Relaxed structures from a DFT study of these cases:
- tetrakis(dimethylamido)molybdenum adsorbed on a full inhibitor layer of (dimethylamino)trimethylsilane (bound by SiMe3(NMe2) + H* → SiC3H9* + C2H7N; 2.8 per nm²) on amorphous SiO2 with 4.1 OH per nm²
- the reaction O-H* + Mo(NMe2)4 → O-Mo(NMe2)3* + HNMe2 (Mo(NMe2)4 = tetrakis(dimethylamido)molybdenum) at a full inhibitor layer of (dimethylamino)trimethylsilane (bound by SiMe3(NMe2) + H* → SiC3H9* + C2H7N; 2.8 per nm²) on amorphous SiO2 with 4.1 OH per nm²
- the reaction O-[C3H9Si]* + Mo(NMe2)4 → O-Mo(NMe2)3* + [C3H9Si]NMe2 (Mo(NMe2)4 = tetrakis(dimethylamido)molybdenum) at a full inhibitor layer of (dimethylamino)trimethylsilane (bound by SiMe3(NMe2) + H* → SiC3H9* + C2H7N; 2.8 per nm²) on amorphous SiO2 with 4.1 OH per nm²
- tetrakis(dimethylamido)molybdenum adsorbed on a full inhibitor layer of (dimethylamino)trimethylsilane (bound by SiMe3(NMe2) + H* → SiC3H9* + C2H7N; 2.8 per nm²), less one molecule per cell, on amorphous SiO2 with 4.1 OH per nm²
- the reaction O-H* + Mo(NMe2)4 → O-Mo(NMe2)3* + HNMe2 (Mo(NMe2)4 = tetrakis(dimethylamido)molybdenum) at a full inhibitor layer of (dimethylamino)trimethylsilane (bound by SiMe3(NMe2) + H* → SiC3H9* + C2H7N; 2.8 per nm²), less one molecule per cell, on amorphous SiO2 with 4.1 OH per nm²
- the reaction O-[C3H9Si]* + Mo(NMe2)4 → O-Mo(NMe2)3* + [C3H9Si]NMe2 (Mo(NMe2)4 = tetrakis(dimethylamido)molybdenum) at a full inhibitor layer of (dimethylamino)trimethylsilane (bound by SiMe3(NMe2) + H* → SiC3H9* + C2H7N; 2.8 per nm²), less one molecule per cell, on amorphous SiO2 with 4.1 OH per nm²

They can include metastable forms and reference structures, such as a clean host or a free molecule. Learned potentials proposed many of the starting structures, and made any amorphous part.

A slab (C20H68MoN4O60Si33), relaxed in r2SCAN+rVV10 with the first 34 atoms held:
186
Lattice="12.0481 0 0 -0.1842 12.0409 0 0 0 30" pbc="T T F"
H 6.495 8.504 6
H 1.397 2.37 6.221
H 5.891 4.253 6.189
H 11.44 11.547 6.236
O 0.269 11.591 6.618
O 0.771 2.226 6.933
O 8.161 3.645 7.092
H 10.633 4.226 7.212
Si 6.606 3.958 7.436
Si 6.571 8.685 7.449
Si 0.771 0.764 7.654
O 7.192 10.182 7.744
H 2.94 4.14 7.884
Si 9.444 3.98 8.027
O 5.941 2.668 8.148
O 7.549 7.546 8.092
O 5.076 8.57 8.086
O 2.237 0.405 8.21
O 6.488 5.182 8.481
O 9.145 0.083 8.704
O 11.695 0.874 8.784
O 9.067 5.368 8.81
O 3.884 10.753 8.875
O 9.703 2.679 8.951
Si 7.654 6.183 8.968
Si 7.948 10.878 9.001
Si 3.326 0.06 9.346
Si 10.2 1.178 9.301
Si 4.285 9.267 9.312
O 8.806 9.659 9.647
O 2.968 8.441 9.835
O 6.863 11.426 10.101
O 5.329 9.28 10.562
O 2.308 11.819 10.685
Si 3.015 4.317 9.327
O 3.008 5.91 9.467
O 4.466 1.169 9.666
Si 5.354 2.523 9.651
O 4.377 3.753 9.988
O 1.802 3.632 10.155
O 7.361 6.436 10.558
Si 2.83 7.029 10.59
O 6.57 2.663 10.719
O 10.322 1.089 10.908
Si 9.214 9.465 11.213
O 1.38 6.777 11.292
O 10.705 10.019 11.438
O 11.759 3.263 11.544
O 4.113 7.038 11.598
Si 1.325 3.346 11.675
Si 7.134 11.476 11.699
O 9.076 3.186 11.775
O 8.999 7.97 11.775
Si 10.484 2.353 11.915
Si 7.602 2.485 11.943
Si 4.956 8.412 11.91
Si 7.654 7.075 12.035
Si 2.003 0.338 12.116
O 7.865 0.899 12.07
O 8.256 10.412 12.084
O 2.026 1.971 12.212
O 0.282 11.959 12.285
O 6.388 8.003 12.515
O 1.699 4.6 12.668
Si 11.397 10.722 12.717
O 5.914 11.122 12.693
Si 1.146 6.139 12.781
O 3.922 9.28 12.801
O 7.84 6.037 13.247
O 0.343 9.551 13.229
O 2.715 11.662 13.27
O 10.741 1.885 13.43
O 7.063 2.969 13.384
O 11.725 6.079 13.479
H 9.34 4.072 13.712
O 1.897 7.27 13.694
O 10.309 11.344 13.767
Si 3.367 10.311 13.908
H 4.583 2.902 13.979
Si 1.125 8.6 14.267
Si 5.961 11.341 14.317
Si 10.181 0.768 14.461
O 6.09 0.884 14.514
O 9.197 4.306 14.636
Si 7.234 2.02 14.709
H 4.556 4.516 14.675
O 8.652 1.233 14.757
Si 8.454 5.771 14.774
H 3.186 3.418 14.896
C 4.27 3.475 14.853
O 9.656 6.907 14.882
O 2.31 9.522 14.865
O 4.582 10.712 14.875
Si 11.226 6.652 14.954
H 5.722 6.761 14.951
O 7.212 10.71 15.089
H 1.506 2.065 15.338
H 4.402 7.911 15.27
O -0.019 8.056 15.258
H 2.057 4.897 15.55
C 5.363 7.528 15.626
H 6.088 8.337 15.638
O 10.919 0.754 15.87
H 2.737 6.478 15.883
H 9.941 10.083 15.857
H 3.82 0.631 15.959
O 6.726 2.755 16.052
H 0.392 3.203 16.099
O 7.543 5.855 16.056
H 1.522 11.283 16.104
O 11.622 5.724 16.218
C 1.064 2.363 16.295
Si 5.074 2.753 16.369
C 2.321 5.586 16.351
H 9.111 8.655 16.462
C 9.294 9.712 16.653
Si 7.721 10.677 16.685
C 4.345 1.082 16.798
H 4.744 6.049 16.787
H 1.873 2.702 16.942
H 3.094 5.098 16.94
Si 0.097 0.922 16.956
N 5.199 6.936 16.98
C 0.912 11.404 16.996
H 5.096 0.366 17.134
H 9.111 3.215 17.112
H 9.603 4.904 17.094
H 5.369 10.142 17.146
H 0.257 10.531 17.072
H 8.981 0.891 17.182
H 3.798 8.519 17.245
Si 0.79 5.955 17.333
C 8.164 0.271 17.532
H 7.252 0.866 17.522
H 1.495 8.344 17.468
H 3.632 1.202 17.617
H 9.834 9.815 17.596
C 9.288 4.097 17.739
H 9.896 6.855 17.733
C 6.313 9.953 17.656
C 4.238 7.701 17.817
H 6.44 8.881 17.765
H 1.587 11.387 17.856
C 4.792 3.638 17.977
C 0.839 7.688 18.039
H 11.902 8.149 18.03
H 5.127 4.673 18.105
H 3.433 7.052 18.146
H 3.722 3.623 18.203
Mo 7.014 6.023 18.167
H 10.112 3.867 18.424
H 0.414 3.752 18.476
N 8.11 4.452 18.501
H 8.359 0.013 18.58
C 11.43 1.154 18.659
H 10.672 1.933 18.718
C 9.615 7.227 18.716
H 4.722 8.117 18.698
H 6.25 10.393 18.653
H 7.572 2.434 18.816
H 5.277 3.057 18.762
C 0.586 4.786 18.768
N 8.187 7.421 18.815
H 10.138 8.17 18.896
H 10.972 0.217 18.986
H 1.19 7.671 19.075
H 0.177 1.394 19.371
C 7.785 3.343 19.386
H 1.504 4.82 19.367
H 11.815 5.097 19.419
H 4.133 5.804 19.542
H 9.962 6.507 19.474
H 8.228 9.392 19.552
C 7.896 8.392 19.859
H 8.648 3.117 20.031
H 6.932 3.572 20.017
N 6.199 5.892 19.97
H 6.831 8.435 20.074
C 4.81 5.831 20.389
H 8.434 8.143 20.783
H 8.073 5.76 20.928
H 4.621 4.932 20.995
H 4.54 6.695 21.017
C 7.014 5.785 21.18
H 6.772 4.874 21.746
H 6.828 6.629 21.858

A slab (C18H61MoN3O60Si33), relaxed in r2SCAN+rVV10 with the first 34 atoms held:
176
Lattice="12.0481 0 0 -0.1842 12.0409 0 0 0 30" pbc="T T F"
H 6.495 8.504 6
H 1.397 2.37 6.221
H 5.891 4.253 6.189
H 11.44 11.547 6.236
O 0.269 11.591 6.618
O 0.771 2.226 6.933
O 8.161 3.645 7.092
H 10.633 4.226 7.212
Si 6.606 3.958 7.436
Si 6.571 8.685 7.449
Si 0.771 0.764 7.654
O 7.192 10.182 7.744
H 2.94 4.14 7.884
Si 9.444 3.98 8.027
O 5.941 2.668 8.148
O 7.549 7.546 8.092
O 5.076 8.57 8.086
O 2.237 0.405 8.21
O 6.488 5.182 8.481
O 9.145 0.083 8.704
O 11.695 0.874 8.784
O 9.067 5.368 8.81
O 3.884 10.753 8.875
O 9.703 2.679 8.951
Si 7.654 6.183 8.968
Si 7.948 10.878 9.001
Si 3.326 0.06 9.346
Si 10.2 1.178 9.301
Si 4.285 9.267 9.312
O 8.806 9.659 9.647
O 2.968 8.441 9.835
O 6.863 11.426 10.101
O 5.329 9.28 10.562
O 2.308 11.819 10.685
Si 3.013 4.311 9.324
O 3.025 5.905 9.458
Si 5.35 2.517 9.647
O 4.466 1.164 9.659
O 4.369 3.742 9.993
O 1.784 3.63 10.134
O 7.405 6.417 10.576
Si 2.836 7.025 10.577
O 6.576 2.636 10.696
O 10.339 1.109 10.911
Si 9.178 9.496 11.229
O 1.379 6.766 11.264
O 10.639 10.115 11.47
O 11.768 3.264 11.592
O 4.112 7.037 11.593
O 9.063 3.209 11.742
Si 1.339 3.346 11.666
Si 7.101 11.513 11.696
O 9.026 7.991 11.788
Si 10.464 2.376 11.919
Si 7.605 2.486 11.925
Si 4.98 8.393 11.911
Si 1.999 0.345 12.109
O 7.92 0.904 12.062
Si 7.706 7.063 12.051
O 8.149 10.376 12.096
O 2.05 1.976 12.194
O 0.267 12.012 12.314
O 6.405 7.944 12.516
O 1.757 4.602 12.634
O 5.806 11.31 12.634
Si 11.364 10.786 12.748
Si 1.181 6.128 12.755
O 4.002 9.277 12.842
O 0.308 9.593 13.218
O 2.715 11.648 13.235
O 7.005 2.965 13.337
O 7.99 6.072 13.3
O 10.634 1.946 13.466
O 11.778 6.016 13.488
O 1.893 7.294 13.652
O 10.283 11.409 13.808
Si 3.377 10.32 13.903
H 4.052 2.688 14.075
H 9.551 3.856 14.072
Si 1.119 8.626 14.222
H 4.632 4.34 14.294
Si 5.89 11.441 14.268
Si 10.086 0.816 14.506
O 6.029 0.952 14.619
Si 7.171 2.105 14.722
O 8.557 1.26 14.815
C 4.117 3.51 14.789
O 9.011 4.132 14.82
Si 8.522 5.697 14.817
O 2.309 9.527 14.822
O 7.172 10.684 14.839
O 4.542 10.802 14.892
H 3.099 3.838 15.007
Si 11.436 6.566 15.012
H 1.085 2.439 15.133
O 9.849 6.607 15.102
H 9.487 9.104 15.146
O -0.017 8.078 15.219
H 1.363 11.71 15.377
H 6.084 8.108 15.617
O 10.779 0.852 15.943
O 6.665 2.951 15.992
H 3.176 6.11 16.021
O 7.544 5.924 16.065
C 0.919 2.556 16.21
O 0.125 5.735 16.188
C 9.278 9.406 16.172
Si 5.028 3.058 16.35
H 0.306 3.445 16.347
H 2.738 7.8 16.265
Si 7.53 9.994 16.305
H 9.966 10.218 16.421
C 1.009 11.6 16.402
C 6.231 8.674 16.54
H 0.444 10.666 16.464
H 4.343 0.63 16.563
H 1.894 2.738 16.66
C 2.766 6.82 16.739
Si 0.121 0.999 16.821
H 9.502 8.555 16.813
H 5.277 9.132 16.814
H 1.889 11.503 17.041
H 10.056 3.286 17.053
C 4.439 1.503 17.207
H 5.18 5.35 17.302
H 6.47 7.937 17.309
Si 1.101 6.342 17.418
H 8.339 0.033 17.451
C 4.763 4.387 17.601
H 10.477 4.912 17.604
H 3.472 6.896 17.568
C 7.381 11.319 17.609
H 6.408 11.812 17.555
H 3.473 1.686 17.685
H 3.686 4.518 17.715
H 0.614 8.758 17.684
H 8.132 2.196 17.866
C 10.014 3.975 17.904
H 5.141 1.265 18.013
Mo 7.829 5.894 18.056
C 0.335 7.846 18.211
H 11.293 7.774 18.215
N 8.633 4.195 18.298
H 1.539 4.044 18.359
C 11.702 0.914 18.624
H 5.161 4.121 18.579
H 7.498 10.929 18.623
C 8.015 2.93 18.667
H 10.598 3.537 18.725
C 1.262 5.027 18.736
H 7.966 8.686 18.66
H 10.744 1.39 18.831
H 6.954 3.054 18.868
H 5.363 7.45 18.862
H 11.439 11.905 18.92
N 9.171 6.986 18.975
H 0.675 7.935 19.247
H 0.409 1.379 19.263
H 0.334 4.921 19.298
C 8.736 8.326 19.34
H 9.568 9.044 19.302
H 2.034 5.344 19.443
H 8.498 2.528 19.57
N 6.586 5.887 19.569
C 5.453 6.78 19.716
H 10.33 5.453 19.847
H 4.515 6.207 19.785
C 9.947 6.441 20.083
H 10.794 7.096 20.32
H 8.317 8.341 20.357
H 5.532 7.387 20.629
H 7.614 4.469 20.739
C 6.688 5.039 20.747
H 5.843 4.333 20.8
H 9.331 6.364 20.991
H 6.659 5.636 21.668

A slab (C12H44O60Si33), relaxed in r2SCAN+rVV10 with the first 34 atoms held:
149
Lattice="12.0481 0 0 -0.1842 12.0409 0 0 0 27.5" pbc="T T F"
H 6.495 8.504 6
H 1.397 2.37 6.221
H 5.891 4.253 6.189
H 11.44 11.547 6.235
O 0.269 11.591 6.618
O 0.771 2.226 6.933
O 8.161 3.645 7.092
H 10.633 4.226 7.212
Si 6.606 3.958 7.436
Si 6.571 8.685 7.449
Si 0.771 0.764 7.654
O 7.192 10.182 7.743
H 2.94 4.14 7.884
Si 9.444 3.98 8.027
O 5.941 2.668 8.148
O 7.549 7.546 8.092
O 5.076 8.57 8.086
O 2.237 0.405 8.21
O 6.488 5.182 8.481
O 9.145 0.083 8.704
O 11.695 0.874 8.784
O 9.067 5.368 8.81
O 3.884 10.753 8.875
O 9.703 2.679 8.951
Si 7.654 6.183 8.968
Si 7.948 10.878 9
Si 3.326 0.06 9.347
Si 10.2 1.178 9.301
Si 4.285 9.267 9.312
O 8.806 9.659 9.647
O 2.968 8.441 9.835
O 6.863 11.426 10.101
O 5.329 9.28 10.562
O 2.308 11.819 10.685
Si 3.012 4.307 9.33
O 3.001 5.9 9.487
O 4.466 1.167 9.66
Si 5.356 2.517 9.658
O 4.378 3.75 9.987
O 1.798 3.605 10.146
O 7.328 6.459 10.522
Si 2.84 7.032 10.598
O 6.54 2.625 10.768
O 10.354 1.096 10.904
Si 9.198 9.491 11.216
O 1.401 6.787 11.325
O 10.675 10.055 11.473
O 11.752 3.289 11.571
O 4.123 7.05 11.606
O 9.05 3.194 11.717
Si 1.326 3.332 11.672
O 9.035 7.976 11.729
Si 7.111 11.499 11.712
Si 10.458 2.378 11.89
Si 4.995 8.4 11.927
Si 7.611 2.465 11.969
Si 7.705 7.074 11.964
Si 1.999 0.312 12.123
O 7.944 0.886 12.072
O 8.168 10.362 12.092
O 1.996 1.945 12.21
O 0.296 11.896 12.345
O 6.429 7.936 12.519
O 1.757 4.58 12.648
O 5.866 11.315 12.729
Si 1.208 6.115 12.803
Si 11.377 10.689 12.781
O 4.034 9.273 12.892
O 8.072 5.927 13.021
O 2.733 11.631 13.244
O 0.231 9.46 13.338
O 10.668 1.92 13.419
O 7.094 2.887 13.443
O 11.794 6.005 13.517
O 1.93 7.249 13.734
O 10.278 11.348 13.793
Si 3.379 10.314 13.945
H 10.09 3.867 14.135
Si 1.133 8.557 14.333
Si 5.926 11.392 14.374
Si 10.219 0.778 14.485
Si 8.656 5.636 14.504
H 4.152 2.991 14.657
O 9.344 4.172 14.655
O 6.148 0.894 14.818
Si 7.307 2.024 14.823
H 4.732 4.654 14.828
O 8.707 1.195 14.917
O 9.746 6.796 14.877
O 2.292 9.539 14.871
O 4.524 10.822 14.945
Si 11.334 6.538 15.013
O 7.133 10.537 14.974
C 4.31 3.804 15.371
O 0.071 7.93 15.382
O 7.477 5.648 15.6
O 11.162 0.836 15.76
H 3.329 4.104 15.752
H 7.329 4.751 15.941
H 9.621 8.966 15.89
O 6.958 2.962 16.101
O 11.694 5.494 16.182
H 6.623 7.721 16.153
H 9.832 10.657 16.335
H 1.98 1.895 16.462
Si 7.478 10.024 16.524
C 9.301 9.739 16.587
H 1.514 11.148 16.567
H 0.676 3.058 16.699
Si 5.43 3.291 16.765
C 6.461 8.515 16.883
H 5.398 8.772 16.886
H 4.564 0.974 17.028
C 1.146 2.165 17.116
H 0.048 10.325 17.111
Si 11.988 0.747 17.178
C 0.694 11.189 17.286
H 7.653 0.281 17.502
H 5.906 5.627 17.508
H 2.173 6.533 17.62
H 9.61 9.446 17.592
C 4.775 1.818 17.685
C 7.018 11.356 17.742
H 2.164 4.78 17.837
Si 11.909 5.707 17.828
H 5.936 11.483 17.788
H 6.709 8.106 17.867
H 11.623 8.185 17.938
C 5.684 4.673 17.986
H 1.557 2.414 18.096
H 10.085 7.334 18.13
H 3.844 2.104 18.18
C 1.692 5.71 18.157
H 9.996 4.243 18.291
H 1.13 11.079 18.284
H 10.004 1.61 18.416
C 11.148 7.311 18.381
H 5.474 1.495 18.457
C 10.738 0.816 18.559
H 4.771 4.798 18.573
H 10.014 11.907 18.602
H 11.492 3.386 18.662
H 6.495 4.442 18.682
C 10.998 4.352 18.715
H 7.356 11.071 18.743
H 1.898 5.844 19.223
H 11.216 0.967 19.53
H 11.23 7.391 19.469
H 10.885 4.612 19.771

A slab (C15H53MoN3O60Si32), relaxed in r2SCAN+rVV10 with the first 34 atoms held:
164
Lattice="12.0481 0 0 -0.1842 12.0409 0 0 0 30" pbc="T T F"
H 6.495 8.504 6
H 1.397 2.37 6.221
H 5.891 4.253 6.189
H 11.44 11.547 6.235
O 0.269 11.591 6.618
O 0.771 2.226 6.933
O 8.161 3.645 7.092
H 10.633 4.226 7.212
Si 6.606 3.958 7.436
Si 6.571 8.685 7.449
Si 0.771 0.764 7.654
O 7.192 10.182 7.744
H 2.94 4.14 7.884
Si 9.444 3.98 8.027
O 5.941 2.668 8.148
O 7.549 7.546 8.092
O 5.076 8.57 8.086
O 2.237 0.405 8.21
O 6.488 5.182 8.481
O 9.145 0.083 8.704
O 11.695 0.874 8.784
O 9.067 5.368 8.81
O 3.884 10.753 8.875
O 9.703 2.679 8.951
Si 7.654 6.183 8.968
Si 7.948 10.878 9.001
Si 3.326 0.06 9.346
Si 10.2 1.178 9.301
Si 4.285 9.267 9.312
O 8.806 9.659 9.647
O 2.968 8.441 9.835
O 6.863 11.426 10.101
O 5.329 9.28 10.562
O 2.308 11.819 10.685
Si 2.996 4.305 9.331
O 2.983 5.897 9.5
O 4.471 1.166 9.666
Si 5.357 2.524 9.662
O 4.362 3.745 9.988
O 1.774 3.6 10.134
O 7.307 6.45 10.524
Si 2.832 7.036 10.606
O 6.538 2.671 10.775
O 10.351 1.101 10.905
Si 9.227 9.48 11.201
O 1.399 6.806 11.347
O 10.725 9.995 11.424
O 11.736 3.281 11.597
O 4.125 7.052 11.605
Si 1.303 3.33 11.661
O 9.022 7.969 11.705
Si 7.134 11.482 11.715
O 9.065 3.177 11.791
Si 10.467 2.347 11.948
Si 4.979 8.413 11.922
O 7.918 0.89 12.019
Si 7.61 2.468 11.976
Si 7.685 7.087 11.953
Si 2.004 0.312 12.12
O 8.234 10.383 12.087
O 1.975 1.941 12.193
O 0.317 11.854 12.333
O 6.42 7.976 12.523
O 1.752 4.58 12.629
Si 11.445 10.603 12.735
Si 1.212 6.114 12.819
O 5.948 11.242 12.797
O 4.01 9.29 12.87
O 8.01 5.995 13.082
O 0.346 9.383 13.22
O 2.759 11.666 13.252
O 10.745 1.787 13.433
O 7.085 2.843 13.462
H 4.31 2.56 13.586
H 5.168 4.79 13.6
O 11.814 6.024 13.55
O 1.991 7.208 13.758
O 10.359 11.198 13.792
Si 3.385 10.332 13.94
H 2.82 3.15 14.333
Si 1.193 8.537 14.311
Si 10.226 0.631 14.446
H 3.732 5.426 14.421
Si 5.961 11.338 14.442
C 3.812 2.75 14.547
C 4.714 4.969 14.582
O 8.675 1.005 14.703
Si 8.404 6.194 14.658
Si 7.344 1.925 14.801
O 9.772 7.073 14.752
O 6.142 0.846 14.876
H 6.844 7.758 14.911
O 2.306 9.555 14.869
Si 11.299 6.634 14.995
O 4.536 10.78 14.955
H 3.725 1.807 15.083
H 5.335 5.67 15.138
O 7.121 10.478 15.15
N 4.569 3.713 15.321
H 1.326 2.091 15.407
O 8.765 4.83 15.387
O 7.215 7.02 15.408
O 0.11 7.983 15.361
H 8.142 4.14 15.713
O 10.936 0.637 15.867
O 7.297 2.863 16.107
H 0.265 3.25 16.194
O 11.533 5.642 16.24
C 0.931 2.404 16.377
H 9.892 10.06 16.361
H 1.565 11.324 16.456
H 9.138 8.483 16.581
Si 7.479 10.314 16.783
Mo 5.554 3.436 16.912
C 9.141 9.511 16.934
Si -0.01 0.952 17.045
H 1.769 2.75 16.981
H 3.213 5.353 17
H 5.964 8.364 17.061
H 3.37 1.1 17.186
H 8.524 0.559 17.281
H 0.213 10.586 17.307
C 0.853 11.472 17.27
H 4.044 6.87 17.401
H 6.777 0.472 17.539
H 5.16 9.877 17.496
C 6.102 9.326 17.556
C 7.531 11.963 17.639
C 3.884 5.829 17.716
N 5.151 5.115 17.79
Si 11.417 5.883 17.89
H 8.992 6.444 17.869
H 11.528 8.373 17.904
H 1.085 7.665 18.046
H 9.446 9.52 17.985
N 4.961 2.062 18.116
H 9.254 4.727 18.135
C 3.828 1.175 18.169
H 1.419 11.503 18.205
C 9.63 5.723 18.383
C 0.043 7.557 18.356
H 4.144 0.166 18.473
H 10.337 2.035 18.515
H 1.417 4.606 18.487
H 6.322 6.726 18.479
C 11.076 1.237 18.617
H -0.021 3.598 18.65
H 6.313 9.133 18.612
H 3.384 5.859 18.694
H 7.699 11.782 18.705
C 0.37 4.602 18.79
H 6.957 5.128 18.85
C 6.037 5.709 18.77
H 10.538 0.32 18.871
H 3.067 1.514 18.891
H 6.549 2.817 19.284
C 5.68 2.151 19.38
H 0.001 7.673 19.443
H 11.73 1.48 19.457
H 9.513 5.878 19.46
H 6.071 1.174 19.688
H 5.564 5.764 19.762
H 0.33 4.829 19.86
H 5.043 2.546 20.182

A slab (C17H60MoN4O60Si32), relaxed in r2SCAN+rVV10 with the first 34 atoms held:
174
Lattice="12.0481 0 0 -0.1842 12.0409 0 0 0 30" pbc="T T F"
H 6.495 8.504 6
H 1.397 2.37 6.221
H 5.891 4.253 6.189
H 11.44 11.547 6.236
O 0.269 11.591 6.618
O 0.771 2.226 6.933
O 8.161 3.645 7.092
H 10.633 4.226 7.212
Si 6.606 3.958 7.436
Si 6.571 8.685 7.449
Si 0.771 0.764 7.654
O 7.192 10.182 7.744
H 2.94 4.14 7.884
Si 9.444 3.98 8.027
O 5.941 2.668 8.148
O 7.549 7.546 8.092
O 5.076 8.57 8.086
O 2.237 0.405 8.21
O 6.488 5.182 8.481
O 9.145 0.083 8.704
O 11.695 0.874 8.784
O 9.067 5.368 8.81
O 3.884 10.753 8.875
O 9.703 2.679 8.951
Si 7.654 6.183 8.968
Si 7.948 10.878 9.001
Si 3.326 0.06 9.346
Si 10.2 1.178 9.301
Si 4.285 9.267 9.312
O 8.806 9.659 9.647
O 2.968 8.441 9.835
O 6.863 11.426 10.101
O 5.329 9.28 10.562
O 2.308 11.819 10.685
Si 3.016 4.303 9.327
O 3.043 5.899 9.449
O 4.471 1.161 9.661
Si 5.357 2.515 9.658
O 4.377 3.742 9.99
O 1.801 3.619 10.155
O 7.285 6.458 10.512
Si 2.861 7.019 10.568
O 6.538 2.633 10.768
O 10.337 1.101 10.907
Si 9.22 9.473 11.205
O 1.414 6.773 11.256
O 11.733 3.282 11.542
O 10.704 10.01 11.471
O 4.14 7.035 11.583
Si 1.3 3.329 11.671
O 9.012 7.957 11.703
Si 7.119 11.464 11.723
O 9.035 3.182 11.754
Si 10.451 2.378 11.912
Si 7.67 7.08 11.94
Si 4.971 8.404 11.918
Si 7.597 2.452 11.974
Si 2.006 0.3 12.133
O 7.9 0.87 12.071
O 8.214 10.361 12.088
O 1.963 1.934 12.211
O 0.327 11.822 12.369
O 6.411 7.964 12.53
O 1.699 4.585 12.651
Si 1.171 6.134 12.734
Si 11.387 10.632 12.8
O 5.938 11.191 12.804
O 3.981 9.252 12.87
O 7.981 5.942 13.032
O 11.708 6.151 13.319
O 2.768 11.638 13.252
O 10.706 1.884 13.418
O 0.167 9.377 13.395
O 7.069 2.845 13.457
O 1.933 7.225 13.686
O 10.295 11.313 13.801
Si 3.353 10.289 13.948
Si 1.12 8.487 14.358
Si 10.236 0.747 14.468
Si 5.949 11.284 14.452
Si 8.335 6.136 14.611
H 4.394 3.236 14.698
O 9.687 7.027 14.719
O 6.118 0.809 14.841
O 8.695 1.129 14.822
Si 7.282 1.918 14.788
H 5.092 4.857 14.815
Si 11.223 6.547 14.847
H 6.59 7.503 14.835
O 2.245 9.529 14.863
O 4.529 10.704 14.956
O 7.129 10.481 15.178
O 7.079 6.85 15.348
C 4.6 4.063 15.383
O 8.722 4.763 15.361
O 0.114 7.767 15.405
H 9.655 9.189 15.574
H 1.001 3.134 15.686
H 8.047 4.137 15.699
H 3.639 4.444 15.731
H 3.49 7.092 15.708
O 11.097 0.8 15.806
H 10.582 4.776 15.935
O 11.393 5.301 15.858
H 1.973 1.711 16.105
O 7.082 2.872 16.083
C 1.246 2.432 16.488
C 9.538 9.729 16.512
H 10.257 10.549 16.52
H 1.772 5.737 16.633
C 3.895 7.326 16.702
H 4.273 8.349 16.684
Si 7.786 10.305 16.718
Si 5.657 3.467 16.793
H 4.74 6.647 16.868
H 9.836 3.159 17.027
H 4.529 1.282 17.066
Si 11.761 1.583 17.103
H 8.543 0.65 17.273
H 1.727 3.007 17.283
H 6.757 8.096 17.274
H 9.804 9.043 17.319
H 2.805 10.206 17.253
H 6.738 5.601 17.492
C 2.193 5.906 17.633
H 4.293 11.088 17.615
H 6.868 0.268 17.686
C 4.807 2.106 17.724
N 2.859 7.196 17.714
C 6.82 9.082 17.729
C 7.702 11.914 17.66
C 10.52 2.796 17.798
H 2.882 5.072 17.845
H 0.476 11.49 17.941
C 6.242 4.764 17.984
H 5.81 9.422 17.97
C 3.326 10.769 18.029
H 0.188 8.279 18.056
H 3.888 2.493 18.174
H 11.014 3.664 18.24
H 1.367 5.856 18.347
H 2.756 11.683 18.25
C 0.067 0.262 18.363
H 5.426 1.711 18.532
H 9.903 2.329 18.569
H 5.402 5.167 18.558
H 6.943 4.315 18.694
H 7.358 8.972 18.677
H 7.994 11.711 18.696
H 10.992 11.876 18.726
C 11.901 8.403 19.089
H 0.606 0.658 19.228
H 11.457 9.404 19.191
N 3.514 9.948 19.209
H 11.102 7.669 19.275
Mo 2.805 8.154 19.404
N 0.961 8.204 20.008
H 5.072 11.106 20.039
H 5.689 8.276 20.228
C 4.073 10.724 20.303
H 5.936 6.536 20.472
H 3.448 11.595 20.549
N 3.934 7.23 20.684
C 5.37 7.415 20.814
H 3.999 5.148 21.107
H 4.172 10.105 21.196
H 2.409 5.925 21.291
C 3.483 6.066 21.428
C 0.561 8.432 21.384
H 0.15 9.442 21.532
H 11.83 7.717 21.689
H 5.646 7.59 21.865
H 1.415 8.307 22.052
H 3.677 6.186 22.504
